Relaxed structures: P-3m1 SrMg2As2(10-11) on P4/nmm SrHBr(001)

2 cells of SrMg2As2(10-11) on 4 of SrHBr(001), with [1-210] along [100]; the film is strained by +1.4% and −4.3% in the plane and +1.0% along its normal. The learned potential PET-MAD placed the film on the substrate, for up to three pairs of terminations. DFT then relaxed up to 6 Å on each side of the interface, with the rest of the substrate held and the rest of the film rigid, and the same atoms of each slab alone.

The interface (24 As, 24 Br, 24 H, 24 Mg and 36 Sr atoms), relaxed in r2SCAN+rVV10:
132
Lattice="4.2132 0 0 0 16.8529 0 0 0 53.76" pbc="T T F"
Br 2.106 0.003 6.533
Br 2.106 4.216 6.533
Br 2.106 8.429 6.533
Br 2.106 12.642 6.533
Sr 0.001 2.108 7.809
Sr 0.001 6.322 7.809
Sr 0.001 10.535 7.809
Sr 0.001 14.748 7.809
H 0.002 0.003 9.147
H 2.102 2.108 9.146
H 0.002 4.216 9.147
H 2.102 6.321 9.146
H 0.002 8.429 9.147
H 2.102 10.534 9.146
H 0.002 12.642 9.147
H 2.102 14.748 9.146
Sr 2.1 0.002 10.496
Sr 2.1 4.215 10.496
Sr 2.1 8.429 10.496
Sr 2.1 12.642 10.496
Br 0 2.107 11.673
Br 0 6.32 11.673
Br 0 10.533 11.673
Br 0 14.746 11.673
Br 2.107 0 13.869
Br 2.107 4.213 13.869
Br 2.107 8.426 13.869
Br 2.107 12.64 13.869
Sr 0 2.107 15.031
Sr 0 6.32 15.031
Sr 0 10.533 15.031
Sr 0 14.746 15.031
H 0 0 16.392
H 2.107 2.107 16.392
H 0 4.213 16.392
H 2.107 6.32 16.392
H 0 8.426 16.392
H 2.107 10.533 16.392
H 0 12.64 16.392
H 2.107 14.746 16.392
Sr 2.107 0 17.754
Sr 2.107 4.213 17.754
Sr 2.107 8.426 17.754
Sr 2.107 12.64 17.754
Br 0 2.107 18.916
Br 0 6.32 18.916
Br 0 10.533 18.916
Br 0 14.746 18.916
Br 2.107 0 21.112
Br 2.107 4.213 21.112
Br 2.107 8.426 21.112
Br 2.107 12.64 21.112
Sr 0.031 10.523 22.247
Sr 4.185 2.095 22.251
Sr 0.031 6.325 22.277
Sr 4.186 14.754 22.28
H 4.154 0.018 23.649
H 2.051 2.09 23.632
H 4.208 4.189 23.609
H 2.164 6.326 23.627
H 0.063 8.444 23.642
H 2.167 10.517 23.628
H 0.009 12.615 23.607
H 2.054 14.754 23.629
Sr 2.099 4.183 24.942
Sr 2.12 12.607 24.938
Sr 2.012 0.02 25.024
Sr 2.207 8.447 25.012
Br 0.11 6.28 26.048
Br 4.113 14.702 26.046
Br 4.082 2.133 26.205
Br 0.14 10.557 26.204
Mg 0.993 6.74 28.627
Mg 3.282 15.165 28.627
As 3.093 8.121 29.123
As 1.183 16.548 29.116
Sr 3.246 2.048 29.397
Sr 1.03 10.474 29.398
As 1.1 4.33 29.589
As 3.178 12.755 29.592
Mg 3.169 5.619 30.47
Mg 1.108 14.045 30.47
Mg 1.124 0.105 31.759
Mg 3.156 8.532 31.762
As 3.222 1.459 32.56
As 1.058 9.886 32.562
Sr 1.097 3.8 32.803
Sr 3.183 12.226 32.804
As 3.197 6.138 33.064
As 1.084 14.566 33.064
Mg 1.087 7.486 33.831
Mg 3.194 15.912 33.831
Mg 3.193 1.916 35.197
Mg 1.087 10.343 35.197
As 1.087 3.255 35.992
As 3.194 11.681 35.992
Sr 3.194 5.584 36.221
Sr 1.087 14.01 36.221
As 1.087 7.917 36.456
As 3.194 16.343 36.456
Mg 1.087 0.831 37.251
Mg 3.194 9.258 37.251
Mg 1.087 3.688 38.618
Mg 3.193 12.114 38.618
As 3.194 5.027 39.412
As 1.087 13.453 39.412
Sr 1.087 7.355 39.641
Sr 3.194 15.782 39.641
As 1.087 1.262 39.876
As 3.194 9.688 39.876
Mg 3.194 2.603 40.672
Mg 1.087 11.029 40.672
Mg 3.193 5.459 42.038
Mg 1.087 13.886 42.038
As 1.087 6.807 42.785
As 3.194 15.233 42.785
Sr 1.087 0.708 43.047
Sr 3.194 9.134 43.047
As 3.194 3.055 43.316
As 1.087 11.482 43.316
Mg 1.088 4.421 44.102
Mg 3.195 12.847 44.102
Mg 1.09 7.327 45.374
Mg 3.196 15.754 45.374
As 1.089 0.174 46.262
As 3.196 8.6 46.262
Sr 3.196 2.458 46.468
Sr 1.09 10.884 46.468
As 1.091 4.826 46.74
As 3.197 13.252 46.74
Mg 3.197 6.185 47.228
Mg 1.09 14.611 47.228

The strained slab of P-3m1 SrMg2As2(10-11) alone (24 As, 24 Mg and 12 Sr atoms), relaxed in r2SCAN+rVV10:
60
Lattice="4.2132 0 0 0 16.8529 0 0 0 32" pbc="T T F"
Mg 1.095 6.744 6.705
Mg 3.201 15.171 6.705
As 3.202 8.104 7.195
As 1.095 16.531 7.195
Sr 3.201 2.045 7.465
Sr 1.095 10.471 7.465
As 1.095 4.327 7.673
As 3.202 12.754 7.673
Mg 3.202 5.6 8.56
Mg 1.096 14.027 8.56
Mg 1.096 0.077 9.833
Mg 3.203 8.503 9.833
As 3.202 1.443 10.62
As 1.096 9.87 10.62
Sr 1.095 3.788 10.885
Sr 3.202 12.214 10.885
As 3.203 6.117 11.149
As 1.097 14.544 11.149
Mg 1.097 7.464 11.898
Mg 3.204 15.891 11.898
Mg 3.203 1.895 13.265
Mg 1.097 10.321 13.265
As 1.097 3.233 14.059
As 3.204 11.66 14.059
Sr 3.204 5.562 14.288
Sr 1.097 13.988 14.288
As 1.098 7.895 14.523
As 3.204 16.322 14.523
Mg 1.097 0.809 15.318
Mg 3.204 9.236 15.318
Mg 1.097 3.666 16.685
Mg 3.203 12.092 16.685
As 3.204 5.005 17.479
As 1.097 13.431 17.479
Sr 1.097 7.334 17.709
Sr 3.204 15.76 17.709
As 1.098 1.24 17.944
As 3.204 9.667 17.944
Mg 3.204 2.581 18.739
Mg 1.097 11.008 18.739
Mg 3.203 5.438 20.105
Mg 1.097 13.864 20.105
As 1.097 6.785 20.853
As 3.204 15.212 20.853
Sr 1.097 0.686 21.114
Sr 3.204 9.113 21.114
As 3.204 3.034 21.384
As 1.097 11.46 21.384
Mg 1.098 4.399 22.169
Mg 3.205 12.826 22.169
Mg 1.1 7.306 23.442
Mg 3.206 15.732 23.442
As 1.1 0.152 24.33
As 3.206 8.579 24.33
Sr 3.207 2.436 24.535
Sr 1.1 10.862 24.535
As 1.101 4.804 24.808
As 3.207 13.23 24.808
Mg 3.207 6.163 25.295
Mg 1.1 14.59 25.295
